Relaxed structures from a DFT study of a vacancy of Se in free-standing monolayer MoSSe (Janus 2H)

They can include metastable forms and reference structures, such as a clean host or a free molecule. Learned potentials proposed many of the starting structures, and made any amorphous part.

A slab (Mo36S36Se35), relaxed in HSE06:
107
Lattice="19.289 0 0 -9.6445 16.7047 0 0 0 19" pbc="T T F"
Se 6.392 1.854 7.83
Se 9.645 1.853 7.816
Se 12.897 1.854 7.83
Se 4.794 4.624 7.827
Se 8.028 4.634 7.805
Se 11.261 4.634 7.805
Se 14.495 4.624 7.827
Se -3.194 7.393 7.83
Se 3.194 7.393 7.83
Se 6.419 7.419 7.805
Se 9.645 7.424 7.798
Se 12.87 7.419 7.805
Se -4.82 10.21 7.816
Se -1.605 10.194 7.829
Se 1.605 10.194 7.83
Se 4.82 10.21 7.816
Se 8.036 10.22 7.806
Se 11.253 10.22 7.806
Se -6.446 13.026 7.83
Se -3.226 13.002 7.83
Se 0 12.992 7.828
Se 3.226 13.002 7.83
Se 6.447 13.026 7.83
Se 9.645 13.025 7.827
Se -1.621 15.781 7.829
Se 1.621 15.781 7.829
Se 3.095 1.853 7.891
Se 16.194 1.853 7.891
Se -1.545 4.538 7.891
Se 1.545 4.538 7.891
Se 0 7.371 7.861
Se -4.868 15.803 7.861
Se 4.868 15.803 7.861
Se -8.094 15.881 7.891
Se 8.095 15.882 7.891
Mo 6.417 0.006 9.518
Mo 9.644 0.002 9.503
Mo 12.872 0.006 9.518
Mo 4.793 2.785 9.524
Mo 8.028 2.784 9.494
Mo 11.261 2.784 9.494
Mo 14.496 2.785 9.524
Mo -3.201 5.542 9.524
Mo 3.201 5.542 9.524
Mo 6.423 5.564 9.491
Mo 9.645 5.567 9.481
Mo 12.866 5.564 9.491
Mo -4.818 8.344 9.494
Mo -1.607 8.338 9.518
Mo 1.607 8.338 9.518
Mo 4.818 8.344 9.494
Mo 8.036 8.353 9.481
Mo 11.253 8.353 9.481
Mo -6.434 11.144 9.494
Mo -3.217 11.135 9.503
Mo 0 11.132 9.508
Mo 3.217 11.135 9.503
Mo 6.435 11.144 9.494
Mo 9.645 11.144 9.492
Mo -8.052 13.946 9.524
Mo -4.834 13.928 9.518
Mo -1.611 13.923 9.508
Mo 1.612 13.923 9.508
Mo 4.834 13.928 9.518
Mo 8.053 13.946 9.524
Mo 3.177 0.022 9.574
Mo 16.112 0.022 9.574
Mo 0 0.096 9.63
Mo -1.525 2.737 9.631
Mo 1.524 2.736 9.63
Mo 0 5.524 9.574
S 6.425 1.866 11.024
S 9.644 1.864 11.009
S 12.864 1.866 11.024
S 4.827 4.643 11.025
S 8.038 4.644 11.002
S 11.251 4.644 11.002
S 14.462 4.643 11.025
S -3.222 7.415 11.025
S 0 7.422 11.046
S 3.222 7.415 11.025
S 6.433 7.423 11.002
S 9.645 7.424 10.995
S 12.856 7.423 11.002
S -4.829 10.204 11.009
S -1.611 10.206 11.023
S 1.612 10.206 11.023
S 4.829 10.204 11.009
S 8.04 10.205 11.002
S 11.249 10.205 11.002
S -6.441 12.991 11.025
S -3.218 12.99 11.023
S 0 12.992 11.021
S 3.219 12.99 11.023
S 6.441 12.991 11.025
S 9.644 12.987 11.025
S -4.824 15.777 11.046
S -1.607 15.781 11.023
S 1.607 15.781 11.023
S 4.824 15.778 11.046
S 3.2 1.884 11.091
S 16.089 1.884 11.092
S -1.624 4.614 11.092
S 1.624 4.612 11.092
S -8.068 15.776 11.091
S 8.069 15.776 11.092
S 0 1.856 11.202

A slab (Mo36S36Se35, charge +2), relaxed in HSE06:
107
Lattice="19.289 0 0 -9.6445 16.7047 0 0 0 19" pbc="T T F"
Se 6.389 1.851 7.827
Se 9.644 1.857 7.814
Se 12.901 1.851 7.827
Se 4.792 4.626 7.825
Se 8.031 4.631 7.804
Se 11.259 4.631 7.804
Se 14.497 4.627 7.824
Se -3.196 7.39 7.829
Se 3.197 7.39 7.83
Se 6.414 7.416 7.804
Se 9.645 7.428 7.797
Se 12.875 7.417 7.803
Se -4.819 10.214 7.818
Se -1.599 10.192 7.83
Se 1.6 10.191 7.83
Se 4.819 10.213 7.818
Se 8.04 10.217 7.806
Se 11.25 10.217 7.806
Se -6.439 13.024 7.831
Se -3.229 12.999 7.832
Se 0 12.997 7.832
Se 3.229 12.998 7.832
Se 6.439 13.022 7.831
Se 9.644 13.031 7.827
Se -1.616 15.779 7.831
Se 1.616 15.778 7.831
Se 3.096 1.853 7.89
Se 16.193 1.853 7.889
Se -1.541 4.533 7.887
Se 1.542 4.533 7.888
Se 0 7.372 7.862
Se -4.865 15.808 7.858
Se 4.865 15.807 7.857
Se -8.095 15.879 7.886
Se 8.095 15.879 7.886
Mo 6.426 0.001 9.518
Mo 9.644 0.016 9.506
Mo 12.864 0.001 9.518
Mo 4.793 2.794 9.524
Mo 8.018 2.778 9.494
Mo 11.271 2.778 9.494
Mo 14.496 2.794 9.523
Mo -3.19 5.535 9.523
Mo 3.191 5.535 9.524
Mo 6.43 5.559 9.491
Mo 9.645 5.577 9.481
Mo 12.86 5.559 9.491
Mo -1.616 8.332 9.521
Mo 1.617 8.332 9.521
Mo 8.025 8.346 9.482
Mo 11.264 8.347 9.482
Mo -4.817 8.354 9.495
Mo 4.818 8.354 9.496
Mo -3.205 11.128 9.507
Mo 0 11.142 9.513
Mo 3.205 11.127 9.507
Mo 6.446 11.138 9.498
Mo 12.843 11.138 9.498
Mo 9.645 11.159 9.492
Mo -8.04 13.941 9.524
Mo -4.835 13.943 9.522
Mo -1.622 13.916 9.514
Mo 1.623 13.917 9.514
Mo 4.834 13.943 9.521
Mo 8.04 13.94 9.524
Mo 3.171 0.017 9.573
Mo 16.118 0.017 9.572
Mo 0 0.11 9.616
Mo -1.531 2.735 9.632
Mo 1.533 2.736 9.634
Mo 0 5.525 9.572
S 6.421 1.864 11.024
S 9.644 1.871 11.009
S 12.87 1.866 11.024
S 4.824 4.645 11.024
S 8.042 4.641 11.002
S 11.249 4.641 11.001
S 14.464 4.645 11.023
S -3.223 7.408 11.023
S 0 7.422 11.046
S 3.225 7.409 11.024
S 6.429 7.418 11.003
S 9.644 7.427 10.994
S 12.862 7.419 11.003
S -4.83 10.207 11.01
S -1.606 10.201 11.026
S 1.607 10.2 11.026
S 4.829 10.207 11.01
S 8.046 10.203 11.002
S 11.244 10.202 11.002
S -6.438 12.991 11.024
S -3.224 12.987 11.025
S 0 12.997 11.026
S 3.225 12.988 11.024
S 6.438 12.989 11.024
S 9.643 12.997 11.025
S -4.826 15.785 11.046
S -1.603 15.781 11.024
S 1.604 15.78 11.024
S 4.826 15.786 11.045
S 3.204 1.883 11.093
S 16.086 1.882 11.091
S -1.618 4.611 11.096
S 1.619 4.61 11.096
S -8.074 15.78 11.084
S 8.075 15.782 11.083
S 0 1.86 11.203

A slab (Mo36S36Se35, charge -1, net moment 1 μB), relaxed in r2SCAN+rVV10:
107
Lattice="19.4219 0 0 -9.7109 16.8198 0 0 0 19" pbc="T T F"
Se 6.442 1.866 7.824
Se 9.711 1.865 7.808
Se 12.981 1.867 7.825
Se 4.825 4.651 7.829
Se 8.083 4.665 7.799
Se 11.34 4.665 7.8
Se 14.597 4.651 7.831
Se -3.217 7.437 7.82
Se 0 7.421 7.842
Se 3.217 7.437 7.819
Se 6.464 7.468 7.795
Se 9.711 7.476 7.788
Se 12.959 7.468 7.797
Se -4.853 10.28 7.8
Se -1.616 10.262 7.809
Se 1.617 10.262 7.808
Se 4.854 10.28 7.799
Se 8.092 10.294 7.789
Se 11.331 10.294 7.79
Se -6.489 13.123 7.813
Se -3.245 13.09 7.811
Se 0 13.081 7.809
Se 3.246 13.09 7.81
Se 6.491 13.123 7.813
Se 9.712 13.129 7.81
Se -4.89 15.909 7.848
Se -1.629 15.889 7.815
Se 1.63 15.889 7.815
Se 4.892 15.909 7.847
Se 3.136 1.858 7.88
Se 16.287 1.861 7.883
Se -1.568 4.547 7.903
Se 1.568 4.544 7.903
Se -8.143 16.011 7.874
Se 8.148 16.011 7.876
Mo 6.471 0.001 9.516
Mo 12.952 0.001 9.516
Mo 4.84 2.795 9.533
Mo 8.088 2.8 9.496
Mo 11.334 2.8 9.496
Mo 14.582 2.795 9.534
Mo -3.225 5.585 9.534
Mo 3.225 5.584 9.532
Mo 6.469 5.602 9.493
Mo 9.711 5.606 9.481
Mo 12.953 5.603 9.495
Mo -4.85 8.405 9.489
Mo -1.615 8.399 9.509
Mo 1.616 8.399 9.508
Mo 4.85 8.405 9.487
Mo 8.092 8.415 9.475
Mo 11.331 8.415 9.476
Mo -6.477 11.226 9.484
Mo -3.236 11.212 9.492
Mo 0.001 11.208 9.495
Mo 3.237 11.212 9.491
Mo 6.478 11.226 9.483
Mo 9.711 11.23 9.48
Mo -4.859 14.022 9.51
Mo -1.619 14.015 9.499
Mo 1.62 14.015 9.499
Mo 4.86 14.022 9.509
Mo -8.106 14.051 9.514
Mo 8.107 14.051 9.514
Mo 0.001 16.818 9.499
Mo 3.222 0.014 9.573
Mo 16.202 0.014 9.572
Mo 0.005 0.13 9.613
Mo 0 5.576 9.568
Mo 1.601 2.731 9.665
Mo 17.818 2.739 9.67
S 6.484 1.871 11.036
S 9.711 1.87 11.017
S 12.938 1.87 11.036
S 4.864 4.675 11.036
S 8.096 4.675 11.01
S 11.326 4.676 11.01
S 14.558 4.675 11.038
S -3.242 7.477 11.029
S 0.001 7.481 11.045
S 3.243 7.475 11.027
S 6.478 7.48 11.004
S 9.711 7.482 10.996
S 12.944 7.481 11.005
S -4.861 10.28 11.006
S -1.62 10.279 11.018
S 1.622 10.278 11.018
S 4.862 10.28 11.005
S 8.096 10.285 10.998
S 11.327 10.285 10.999
S -6.484 13.086 11.021
S -3.236 13.075 11.021
S 0.001 13.077 11.018
S 3.237 13.075 11.02
S 6.485 13.086 11.02
S 9.711 13.088 11.02
S -1.613 15.881 11.026
S 1.614 15.881 11.026
S 3.265 1.87 11.123
S 16.155 1.869 11.125
S -1.627 4.676 11.106
S 1.628 4.671 11.102
S -8.12 15.894 11.085
S -4.843 15.875 11.053
S 4.845 15.875 11.052
S 8.122 15.895 11.083
S 0 1.886 11.212

A slab (Mo36S36Se35, charge -1, net moment 1 μB), relaxed in HSE06:
107
Lattice="19.289 0 0 -9.6445 16.7047 0 0 0 19" pbc="T T F"
Se 6.397 1.853 7.835
Se 9.644 1.852 7.819
Se 12.891 1.853 7.835
Se 4.794 4.62 7.841
Se 8.028 4.632 7.812
Se 11.262 4.633 7.812
Se 14.496 4.62 7.841
Se -3.197 7.388 7.831
Se 3.197 7.388 7.831
Se 6.42 7.416 7.809
Se 9.645 7.423 7.801
Se 12.869 7.416 7.809
Se -4.821 10.209 7.812
Se -1.606 10.193 7.82
Se 1.606 10.193 7.82
Se 4.821 10.209 7.812
Se 8.037 10.221 7.803
Se 11.252 10.221 7.803
Se -6.446 13.031 7.825
Se -3.224 13 7.822
Se 0 12.991 7.819
Se 3.224 13 7.822
Se 6.446 13.03 7.825
Se 9.644 13.034 7.822
Se -1.618 15.78 7.826
Se 1.618 15.78 7.826
Se 3.117 1.846 7.891
Se 16.172 1.846 7.891
Se -1.561 4.523 7.911
Se 1.561 4.522 7.912
Se 0 7.375 7.85
Se -4.857 15.799 7.858
Se 4.857 15.798 7.857
Se -8.088 15.896 7.886
Se 8.089 15.894 7.886
Mo 6.426 0 9.518
Mo 12.863 0 9.518
Mo 4.808 2.776 9.536
Mo 8.033 2.781 9.499
Mo 11.256 2.781 9.499
Mo 14.481 2.775 9.536
Mo -3.204 5.549 9.536
Mo 3.205 5.549 9.536
Mo 6.426 5.563 9.498
Mo 9.645 5.567 9.486
Mo 12.864 5.563 9.498
Mo -4.818 8.348 9.492
Mo -1.605 8.343 9.511
Mo 1.606 8.343 9.511
Mo 4.818 8.347 9.493
Mo 8.037 8.356 9.481
Mo 11.253 8.356 9.481
Mo -6.434 11.148 9.488
Mo -3.215 11.135 9.495
Mo 0 11.132 9.498
Mo 3.215 11.135 9.495
Mo 6.434 11.147 9.489
Mo 9.645 11.15 9.486
Mo -4.827 13.925 9.513
Mo -1.609 13.919 9.501
Mo 1.609 13.919 9.501
Mo 4.827 13.925 9.513
Mo -8.052 13.951 9.518
Mo 8.052 13.95 9.518
Mo 0 16.702 9.502
Mo 3.198 0.011 9.573
Mo 16.091 0.01 9.572
Mo 0.001 0.116 9.618
Mo 0 5.544 9.567
Mo 1.596 2.722 9.668
Mo 17.692 2.726 9.668
S 6.439 1.857 11.031
S 9.645 1.856 11.012
S 12.85 1.856 11.031
S 4.83 4.642 11.032
S 8.041 4.642 11.007
S 11.249 4.642 11.007
S 14.459 4.642 11.032
S -3.22 7.427 11.024
S 0 7.433 11.04
S 3.22 7.426 11.024
S 6.433 7.428 11.003
S 9.645 7.428 10.995
S 12.856 7.428 11.003
S -4.828 10.21 11.003
S -1.61 10.209 11.014
S 1.61 10.209 11.014
S 4.828 10.209 11.003
S 8.04 10.212 10.997
S 11.249 10.212 10.997
S -6.44 12.995 11.017
S -3.214 12.986 11.016
S 0 12.988 11.014
S 3.214 12.986 11.016
S 6.44 12.995 11.018
S 9.645 12.995 11.017
S -4.811 15.765 11.047
S -1.603 15.772 11.021
S 1.603 15.772 11.021
S 4.811 15.765 11.047
S 3.245 1.856 11.119
S 16.043 1.853 11.118
S -1.615 4.649 11.1
S 1.615 4.647 11.099
S -8.065 15.783 11.081
S 8.065 15.782 11.08
S -0.001 1.873 11.199

A slab (Mo36S36Se35, charge -2, net moment 2 μB), relaxed in r2SCAN+rVV10:
107
Lattice="19.4219 0 0 -9.7109 16.8198 0 0 0 19" pbc="T T F"
Se 6.433 1.865 7.818
Se 9.712 1.866 7.798
Se 12.99 1.865 7.817
Se 4.816 4.649 7.829
Se 14.606 4.649 7.829
Se 8.079 4.664 7.796
Se 11.343 4.664 7.795
Se -3.213 7.442 7.817
Se 0.001 7.434 7.841
Se 3.214 7.441 7.818
Se 6.462 7.467 7.795
Se 9.711 7.474 7.788
Se 12.961 7.467 7.795
Se -4.853 10.279 7.797
Se -1.616 10.267 7.802
Se 1.617 10.267 7.802
Se 4.854 10.279 7.798
Se 8.093 10.293 7.796
Se 11.329 10.293 7.795
Se -6.491 13.119 7.818
Se -3.246 13.089 7.803
Se 0 13.082 7.797
Se 3.247 13.089 7.802
Se 6.493 13.118 7.818
Se 9.712 13.126 7.829
Se -4.891 15.906 7.843
Se -1.629 15.889 7.803
Se 1.63 15.889 7.802
Se 4.893 15.905 7.841
Se 3.112 1.868 7.893
Se 16.311 1.866 7.892
Se -1.555 4.565 7.893
Se 1.555 4.564 7.893
Se -8.153 15.995 7.895
Se 8.156 15.994 7.894
Mo 4.834 2.795 9.531
Mo 8.086 2.797 9.487
Mo 11.337 2.797 9.486
Mo 14.589 2.794 9.53
Mo -3.219 5.592 9.531
Mo 3.22 5.592 9.531
Mo 6.465 5.6 9.49
Mo 9.711 5.602 9.476
Mo 12.958 5.6 9.49
Mo -4.847 8.406 9.486
Mo -1.614 8.411 9.506
Mo 1.615 8.411 9.506
Mo 4.848 8.406 9.486
Mo 8.09 8.41 9.476
Mo 11.333 8.41 9.476
Mo -6.473 11.221 9.486
Mo -3.234 11.214 9.486
Mo 0 11.214 9.487
Mo 3.235 11.215 9.486
Mo 6.473 11.221 9.486
Mo 9.711 11.223 9.49
Mo -8.095 14.038 9.532
Mo -4.852 14.019 9.507
Mo -1.617 14.016 9.488
Mo 1.619 14.016 9.487
Mo 4.854 14.019 9.507
Mo 8.097 14.038 9.532
Mo -3.238 16.815 9.507
Mo 0.001 16.816 9.486
Mo 3.239 16.815 9.506
Mo 3.233 0.004 9.573
Mo 16.192 0.002 9.572
Mo 0 5.601 9.571
Mo 0.001 0.042 9.674
Mo -1.58 2.78 9.671
Mo 1.581 2.781 9.672
S 6.482 1.866 11.027
S 9.712 1.867 11.005
S 12.942 1.866 11.026
S 4.858 4.673 11.032
S 8.094 4.67 11.003
S 11.329 4.67 11.003
S 14.565 4.673 11.031
S -3.239 7.483 11.027
S 0 7.503 11.049
S 3.24 7.483 11.026
S 6.474 7.476 11.003
S 9.712 7.474 10.995
S 12.949 7.476 11.003
S -4.854 10.279 11.004
S -1.618 10.289 11.014
S 1.619 10.289 11.014
S 4.855 10.279 11.005
S 8.091 10.277 11.003
S 11.332 10.277 11.003
S -6.468 13.075 11.027
S -3.228 13.076 11.015
S 0.001 13.082 11.009
S 3.229 13.077 11.014
S 6.469 13.076 11.027
S 9.712 13.077 11.032
S -4.831 15.871 11.05
S -1.609 15.88 11.015
S 1.611 15.88 11.014
S 4.833 15.871 11.049
S 3.26 1.863 11.112
S 16.163 1.861 11.11
S -1.624 4.695 11.11
S 1.624 4.696 11.111
S -8.074 15.867 11.111
S 8.077 15.867 11.112
S 0.001 1.869 11.212

A slab (Mo36S36Se35, charge -2), relaxed in r2SCAN+rVV10:
107
Lattice="19.4219 0 0 -9.7109 16.8198 0 0 0 19" pbc="T T F"
Se 16.275 1.81 7.837
Se 6.438 1.87 7.827
Se 9.709 1.862 7.803
Se 12.978 1.854 7.813
Se 14.616 4.64 7.808
Se 4.832 4.657 7.844
Se 8.085 4.666 7.8
Se 11.346 4.66 7.788
Se -3.2 7.427 7.808
Se 0.01 7.414 7.845
Se 3.22 7.441 7.826
Se 6.466 7.471 7.799
Se 9.715 7.478 7.781
Se 12.968 7.466 7.783
Se -4.851 10.281 7.79
Se -1.614 10.259 7.805
Se 1.614 10.257 7.813
Se 4.849 10.279 7.802
Se 8.091 10.299 7.787
Se 11.332 10.301 7.782
Se -6.496 13.138 7.807
Se -3.25 13.094 7.805
Se -0.007 13.077 7.808
Se 3.234 13.082 7.812
Se 6.477 13.117 7.812
Se 9.709 13.142 7.806
Se -4.901 15.923 7.845
Se -1.638 15.89 7.814
Se 1.617 15.882 7.813
Se 4.866 15.891 7.843
Se 8.088 15.996 7.837
Se 3.121 1.895 7.909
Se -1.532 4.505 7.904
Se 1.585 4.55 7.913
Se -8.189 16.047 7.901
Mo 6.467 0.001 9.517
Mo 4.852 2.805 9.549
Mo 8.093 2.801 9.494
Mo 11.339 2.797 9.485
Mo 14.589 2.784 9.511
Mo -3.21 5.566 9.515
Mo 3.238 5.6 9.549
Mo 6.48 5.609 9.499
Mo 9.722 5.607 9.473
Mo 12.966 5.595 9.475
Mo -4.84 8.399 9.474
Mo -1.609 8.395 9.504
Mo 1.616 8.401 9.516
Mo 4.854 8.41 9.493
Mo 8.098 8.419 9.472
Mo 11.339 8.416 9.463
Mo -6.475 11.232 9.473
Mo -3.238 11.212 9.484
Mo -0.004 11.207 9.496
Mo 3.231 11.209 9.496
Mo 6.474 11.225 9.484
Mo 9.711 11.236 9.473
Mo -4.862 14.03 9.505
Mo -1.625 14.015 9.496
Mo 1.61 14.01 9.5
Mo 4.844 14.013 9.512
Mo 8.089 14.048 9.509
Mo -8.113 14.062 9.514
Mo -0.005 16.815 9.496
Mo 3.228 16.811 9.513
Mo 3.235 0.039 9.576
Mo 19.288 0.144 9.604
Mo 17.848 2.617 9.612
Mo 0.031 5.581 9.574
Mo 6.455 16.81 9.568
Mo 1.622 2.796 9.722
S 6.495 1.871 11.04
S 9.717 1.87 11.011
S 12.946 1.869 11.023
S 8.111 4.678 11.007
S 11.341 4.674 10.996
S 14.574 4.662 11.014
S -3.234 7.457 11.014
S 3.25 7.49 11.039
S 6.488 7.488 11.007
S 9.723 7.483 10.987
S 12.956 7.474 10.987
S -4.861 10.276 10.994
S -1.626 10.275 11.014
S 1.615 10.28 11.024
S 4.861 10.283 11.01
S 8.101 10.289 10.995
S 11.331 10.288 10.986
S -6.489 13.095 11.013
S -3.243 13.075 11.014
S -0.01 13.075 11.019
S 3.223 13.07 11.025
S 6.476 13.082 11.021
S 9.707 13.096 11.012
S -1.618 15.879 11.025
S 1.603 15.878 11.026
S 3.288 1.872 11.136
S 16.163 1.865 11.1
S -1.615 4.611 11.061
S 1.646 4.708 11.133
S 4.881 4.686 11.052
S -0.002 7.482 11.054
S -8.145 15.921 11.058
S -4.848 15.878 11.056
S 4.818 15.863 11.061
S 8.084 15.873 11.094
S 0.014 1.88 11.219

A slab (Mo36S36Se35, charge -2, net moment 2 μB), relaxed in HSE06:
107
Lattice="19.289 0 0 -9.6445 16.7047 0 0 0 19" pbc="T T F"
Se 6.391 1.853 7.826
Se 9.645 1.854 7.806
Se 12.899 1.854 7.826
Se 4.785 4.619 7.836
Se 8.025 4.633 7.804
Se 11.264 4.633 7.804
Se 14.504 4.619 7.837
Se -3.194 7.392 7.825
Se 0 7.386 7.847
Se 3.193 7.391 7.826
Se 6.418 7.416 7.804
Se 9.645 7.424 7.797
Se 12.871 7.417 7.804
Se -4.821 10.209 7.807
Se -1.606 10.197 7.811
Se 1.606 10.197 7.811
Se 4.821 10.209 7.806
Se 8.038 10.222 7.804
Se 11.251 10.223 7.804
Se -6.447 13.028 7.827
Se -3.224 12.999 7.812
Se 0 12.992 7.806
Se 3.224 12.999 7.811
Se 6.448 13.028 7.826
Se 9.645 13.036 7.837
Se -4.855 15.795 7.848
Se -1.618 15.78 7.811
Se 1.618 15.78 7.811
Se 4.856 15.795 7.847
Se 3.095 1.855 7.9
Se 16.194 1.855 7.9
Se -1.547 4.537 7.9
Se 1.547 4.536 7.901
Se -8.096 15.881 7.902
Se 8.098 15.882 7.901
Mo 4.804 2.776 9.53
Mo 8.031 2.779 9.487
Mo 11.258 2.779 9.487
Mo 14.485 2.776 9.53
Mo -3.199 5.557 9.53
Mo 3.199 5.556 9.53
Mo 6.422 5.563 9.49
Mo 9.645 5.565 9.477
Mo 12.867 5.564 9.49
Mo -4.816 8.349 9.487
Mo 4.816 8.349 9.487
Mo -1.604 8.354 9.506
Mo 1.605 8.354 9.506
Mo 8.035 8.354 9.477
Mo 11.254 8.354 9.477
Mo -6.429 11.144 9.487
Mo -3.212 11.138 9.487
Mo 0 11.137 9.488
Mo 3.213 11.138 9.487
Mo 6.429 11.144 9.487
Mo 9.645 11.145 9.491
Mo -8.039 13.94 9.531
Mo -4.819 13.922 9.507
Mo -1.606 13.92 9.489
Mo 1.607 13.92 9.488
Mo 4.819 13.922 9.506
Mo 8.04 13.94 9.531
Mo -3.214 16.701 9.506
Mo 0 16.701 9.487
Mo 3.215 16.701 9.506
Mo 3.215 0.001 9.569
Mo 16.075 0 9.568
Mo 0 5.567 9.568
Mo 0 0.039 9.673
Mo -1.574 2.766 9.671
Mo 1.575 2.764 9.672
S 6.438 1.854 11.019
S 9.645 1.855 10.998
S 12.851 1.854 11.019
S 4.826 4.642 11.024
S 8.039 4.639 10.996
S 11.251 4.639 10.996
S 14.464 4.642 11.024
S -3.217 7.433 11.019
S 3.217 7.432 11.019
S 6.43 7.426 10.996
S 9.644 7.424 10.989
S 12.859 7.426 10.996
S 0 7.453 11.04
S -4.821 10.209 10.999
S -1.608 10.218 11.008
S 1.608 10.218 11.008
S 4.822 10.209 10.998
S 8.036 10.208 10.996
S 11.253 10.208 10.996
S -6.423 12.986 11.02
S -3.206 12.987 11.008
S 0 12.992 11.003
S 3.207 12.987 11.008
S 6.424 12.986 11.019
S 9.645 12.989 11.024
S -4.797 15.762 11.042
S -1.598 15.772 11.008
S 1.599 15.772 11.008
S 4.798 15.762 11.041
S 3.242 1.847 11.103
S 16.048 1.847 11.103
S -1.613 4.669 11.103
S 1.613 4.668 11.103
S -8.015 15.759 11.104
S 8.016 15.758 11.103
S 0 1.857 11.203

A slab (Mo36S36Se35, charge -2), relaxed in HSE06:
107
Lattice="19.289 0 0 -9.6445 16.7047 0 0 0 19" pbc="T T F"
Se 9.642 1.85 7.813
Se 12.889 1.841 7.823
Se 16.163 1.795 7.846
Se 6.394 1.858 7.837
Se 8.03 4.635 7.809
Se 11.267 4.629 7.797
Se 14.513 4.61 7.816
Se -3.18 7.377 7.816
Se 3.199 7.39 7.837
Se 6.422 7.42 7.809
Se 9.648 7.427 7.791
Se 12.878 7.415 7.792
Se -4.818 10.211 7.799
Se -1.604 10.189 7.815
Se 1.603 10.188 7.823
Se 4.816 10.209 7.812
Se 8.035 10.228 7.796
Se 11.253 10.23 7.791
Se -6.453 13.048 7.816
Se -3.229 13.004 7.815
Se -0.006 12.988 7.818
Se 3.212 12.993 7.823
Se 6.432 13.027 7.823
Se 9.642 13.05 7.815
Se -1.626 15.782 7.823
Se 1.606 15.773 7.824
Se 8.028 15.888 7.845
Se 3.102 1.884 7.917
Se -1.523 4.477 7.913
Se 1.577 4.521 7.922
Se 4.799 4.626 7.853
Se 0.01 7.364 7.853
Se -4.867 15.814 7.854
Se 4.832 15.782 7.855
Se -8.132 15.935 7.911
Mo 6.423 0.001 9.518
Mo 4.821 2.787 9.549
Mo 8.039 2.782 9.495
Mo 11.261 2.779 9.487
Mo 14.489 2.767 9.511
Mo -3.191 5.529 9.515
Mo 3.217 5.563 9.55
Mo 6.436 5.572 9.501
Mo 9.655 5.569 9.474
Mo 12.876 5.558 9.475
Mo -4.808 8.342 9.475
Mo -1.6 8.337 9.505
Mo 1.605 8.344 9.517
Mo 4.821 8.354 9.495
Mo 8.043 8.362 9.474
Mo 11.261 8.358 9.464
Mo -3.216 11.135 9.485
Mo -0.004 11.13 9.497
Mo 3.209 11.133 9.498
Mo 6.43 11.147 9.486
Mo -6.432 11.155 9.474
Mo 9.644 11.158 9.474
Mo -4.83 13.934 9.505
Mo -1.614 13.919 9.498
Mo 1.598 13.915 9.502
Mo 4.81 13.917 9.515
Mo -8.059 13.964 9.514
Mo 8.035 13.951 9.509
Mo -0.006 16.701 9.498
Mo 3.206 16.696 9.515
Mo 3.213 0.037 9.575
Mo 19.152 0.139 9.606
Mo 17.721 2.6 9.613
Mo 0.028 5.544 9.574
Mo 6.409 16.694 9.572
Mo 1.615 2.778 9.724
S 6.451 1.858 11.034
S 9.651 1.858 11.005
S 12.858 1.858 11.016
S 8.055 4.646 11.002
S 11.263 4.643 10.991
S 14.473 4.631 11.007
S 4.848 4.654 11.045
S -3.213 7.406 11.007
S -0.002 7.431 11.047
S 3.227 7.44 11.033
S 6.444 7.437 11.001
S 9.657 7.432 10.982
S 12.866 7.423 10.981
S -4.829 10.205 10.988
S -1.616 10.204 11.007
S 1.603 10.209 11.018
S 4.828 10.213 11.005
S 8.045 10.218 10.99
S 11.253 10.217 10.981
S -6.446 13.005 11.006
S -3.221 12.986 11.008
S -0.01 12.985 11.014
S 3.201 12.981 11.02
S 6.433 12.992 11.015
S 9.64 13.005 11.006
S -8.091 15.813 11.05
S -4.815 15.77 11.049
S -1.607 15.771 11.019
S 1.591 15.769 11.021
S 3.27 1.855 11.129
S 16.052 1.855 11.094
S -1.605 4.579 11.053
S 1.632 4.682 11.126
S 4.783 15.754 11.057
S 8.03 15.763 11.09
S 0.011 1.865 11.209
